Relaxed structures: R-3m PtCoO2(0001) on Fm-3m Pd(111)

1 cell of PtCoO2(0001) on 1 of Pd(111), with [11-20] along [10-1]; the film is strained by −2.1% and −2.1% in the plane and +1.0% along its normal. The learned potential PET-MAD placed the film on the substrate, for up to three pairs of terminations. DFT then relaxed up to 6 Å on each side of the interface, with the rest of the substrate held and the rest of the film rigid, and the same atoms of each slab alone.

The interface (2 Co, 4 O, 6 Pd and 2 Pt atoms), relaxed in r2SCAN+rVV10:
14
Lattice="2.7557 0 0 -1.3779 2.3866 0 0 0 38.4" pbc="T T F"
Pd 1.381 0.795 7.519
Pd 0.001 1.588 9.774
Pd 0 0 12.001
Pd 1.371 0.801 14.234
Pd 0.006 1.591 16.473
Pd -1.359 2.382 18.705
Pt 1.353 0.813 20.968
O 1.38 0.802 23.044
Co 0.002 0.006 24.027
O 0.003 1.597 25.021
Pt 0.006 1.598 27.03
O 0.011 1.601 28.998
Co 1.388 0.806 30.026
O 0.01 0.011 30.922

The strained slab of R-3m PtCoO2(0001) alone (2 Co, 4 O and 2 Pt atoms), relaxed in r2SCAN+rVV10:
8
Lattice="2.7557 0 0 -1.3779 2.3866 0 0 0 23.04" pbc="T T F"
Pt 1.384 0.79 6.552
O 1.381 0.791 8.633
Co -1.375 2.383 9.619
O 0.003 1.587 10.62
Pt 0.006 1.591 12.627
O 0.01 1.594 14.595
Co 1.388 0.799 15.623
O 0.01 0.004 16.519
